Relaxed point defects in NiCuGa4 (I4/mcm)

Each is one defect in a periodic cell, named by the atoms that it adds and removes. Nearby atoms may have rearranged, and its site needn't be the most stable one. Unless it was free, the lattice is the bulk crystal's, which may come from another functional.

One Ni vacancy (Cu10Ga40Ni9), relaxed in r2SCAN:
59
Lattice="0 0 9.8776 -8.9266 -2.9755 -4.9388 2.9755 -8.9266 4.9388" pbc="T T T"
Ga -7.963 -4.953 -3.618
Ga -6.937 -3.939 -1.33
Ga -4.995 -2.002 -1.348
Cu -5.931 -5.954 0.007
Cu -2.984 -2.986 -0.008
Cu 0 0 0.064
Ga -3.974 -10.939 1.321
Ga -4.99 -7.977 1.349
Ga -0.961 -3.925 1.349
Ga -5.004 -2.032 1.33
Ga -1.977 -0.963 1.321
Ga -2.026 -6.902 1.362
Ga -3.925 -5 1.362
Ga -6.893 -3.916 1.351
Ni -2.986 -8.941 2.468
Ni -5.954 -5.968 2.47
Ni 0.003 -5.934 2.47
Ni -2.965 -2.961 2.468
Ga -4.987 -9.913 3.609
Ga -6.925 -7.97 3.59
Ga -0.94 -7.98 3.596
Ga -3.913 -6.901 3.599
Ga -7.992 -5 3.581
Ga -2.038 -5.001 3.599
Ga -5.011 -3.922 3.596
Ga 0.974 -3.932 3.59
Ga -0.964 -1.99 3.609
Cu -2.973 -8.906 4.946
Cu -5.941 -5.959 4.931
Cu -0.01 -5.943 4.931
Cu -2.978 -2.996 4.946
Cu 0 0 4.859
Ga -5.011 -9.869 6.29
Ga -6.895 -7.98 6.268
Ga -0.949 -7.965 6.288
Ga -3.927 -6.9 6.301
Ga 2.012 -6.949 6.26
Ga -2.024 -5.002 6.301
Ga -5.002 -3.937 6.288
Ga 0.944 -3.922 6.268
Ga -0.94 -2.034 6.29
Ni -2.958 -8.93 7.409
Ni 0.015 -5.962 7.407
Ni -5.966 -5.94 7.407
Ni -2.993 -2.973 7.409
Ni 0 0 7.398
Ga -3.927 -10.967 8.52
Ga -0.956 -9.9 8.529
Ga -5.005 -7.987 8.534
Ga 0.986 -7.963 8.548
Ga -2.026 -6.889 8.538
Ga -3.925 -5.013 8.538
Ga -0.946 -3.916 8.534
Ga -2.024 -0.935 8.52
Cu -2.967 -8.916 9.87
Cu -0.02 -5.948 9.884
Ga -0.947 -9.871 11.207
Ga 0.942 -7.986 11.228
Ga 2.041 -6.902 13.459

One Cu vacancy (Cu9Ga40Ni10), relaxed in r2SCAN:
59
Lattice="0 0 9.8776 -8.9266 -2.9755 -4.9388 2.9755 -8.9266 4.9388" pbc="T T T"
Ga -7.965 -4.932 -3.615
Ga -5.012 -2.031 -1.355
Ga -6.897 -3.919 -1.35
Cu -5.956 -5.96 0
Cu -2.979 -2.956 0
Ga -3.994 -10.94 1.324
Ga -4.979 -7.967 1.344
Ga -2.027 -6.897 1.336
Ga -3.924 -5.005 1.336
Ga -6.897 -3.919 1.35
Ga -0.972 -3.935 1.344
Ga -1.957 -0.962 1.324
Ga -5.012 -2.031 1.355
Ni -2.968 -8.923 2.475
Ni -5.947 -5.959 2.464
Ni -0.004 -5.943 2.464
Ni -2.983 -2.979 2.475
Ni 0 0 2.456
Ga -5.008 -9.873 3.589
Ga -6.895 -7.987 3.584
Ga -0.959 -7.955 3.595
Ga -3.921 -6.899 3.603
Ga -2.03 -5.003 3.603
Ga -7.965 -4.932 3.615
Ga -4.992 -3.947 3.595
Ga 0.944 -3.915 3.584
Ga -0.944 -2.029 3.589
Cu -2.967 -8.931 4.939
Cu -5.97 -5.955 4.939
Cu 0.019 -5.947 4.939
Cu -2.984 -2.971 4.939
Cu 0 0 4.939
Ga -5.008 -9.873 6.289
Ga -6.895 -7.987 6.294
Ga -0.959 -7.955 6.283
Ga 2.014 -6.97 6.262
Ga -3.921 -6.899 6.275
Ga -2.03 -5.003 6.275
Ga -4.992 -3.947 6.283
Ga 0.944 -3.915 6.294
Ga -0.944 -2.029 6.289
Ni -2.968 -8.923 7.403
Ni -5.947 -5.959 7.414
Ni -0.004 -5.943 7.414
Ni -2.983 -2.979 7.403
Ni 0 0 7.422
Ga -0.939 -9.871 8.523
Ga -4.979 -7.967 8.533
Ga 0.946 -7.983 8.528
Ga -2.027 -6.897 8.542
Ga -3.924 -5.005 8.542
Ga -0.972 -3.935 8.533
Ga -3.994 -10.94 8.554
Ga -1.957 -0.962 8.554
Cu -2.972 -8.946 9.878
Cu 0.005 -5.942 9.878
Ga -0.939 -9.871 11.233
Ga 0.946 -7.983 11.228
Ga 2.014 -6.97 13.493

One Ga vacancy (Cu10Ga39Ni10), relaxed in r2SCAN:
59
Lattice="0 0 9.8776 -8.9266 -2.9755 -4.9388 2.9755 -8.9266 4.9388" pbc="T T T"
Ga -7.994 -4.957 -3.618
Ga -6.916 -3.929 -1.374
Ga -4.965 -2.051 -1.348
Cu -5.959 -5.928 0.012
Cu -2.976 -3.002 -0.024
Ga -0.946 -3.877 1.239
Ga -6.885 -3.884 1.314
Ga -4.97 -2.041 1.319
Ga -2.062 -0.978 1.327
Ga -3.967 -10.879 1.377
Ga -2.071 -6.928 1.385
Ga -3.95 -5.073 1.373
Ni -2.967 -3.011 2.447
Ni -2.874 -8.991 2.481
Ni -0.012 -5.922 2.481
Ni -6.013 -5.834 2.49
Ga -4.284 -7.255 3.304
Ga -5.031 -9.851 3.564
Ga -6.884 -8.007 3.572
Ga -0.917 -7.965 3.591
Ga -8 -4.946 3.587
Ga -1.789 -4.752 3.623
Ga -4.981 -3.889 3.606
Ga -0.941 -1.993 3.599
Ga 0.978 -3.887 3.687
Cu -2.938 -8.881 4.92
Cu -5.914 -5.917 4.924
Cu -0.005 -5.943 4.949
Cu -2.978 -2.968 4.943
Ga -4.744 -10.091 6.211
Ga -7.166 -7.711 6.214
Ga 1.762 -7.166 6.245
Ga -3.928 -6.898 6.219
Ga -0.972 -8.002 6.282
Ga -2.062 -5.058 6.278
Ga 1.025 -3.958 6.33
Ga -5.025 -3.91 6.285
Ga -0.914 -2.044 6.294
Ni -5.943 -11.837 7.417
Ni -2.978 -8.912 7.413
Ni 2.96 -8.91 7.412
Ni -5.952 -5.969 7.402
Ni 0.014 -5.977 7.42
Ni -2.967 -3.003 7.387
Ga -0.961 -9.924 8.523
Ga -3.964 -4.996 8.537
Ga -0.954 -3.945 8.46
Ga -2.019 -0.948 8.507
Ga -3.914 -10.926 8.612
Ga -4.991 -7.963 8.565
Ga 0.911 -8.018 8.633
Ga -2.005 -6.939 8.553
Cu -2.963 -8.931 9.894
Cu 2.966 -8.921 9.879
Cu -0.026 -5.97 9.882
Cu -0.003 -0.001 9.871
Ga -0.889 -9.881 11.208
Ga 0.959 -7.94 11.283
Ga 2.073 -6.82 13.481
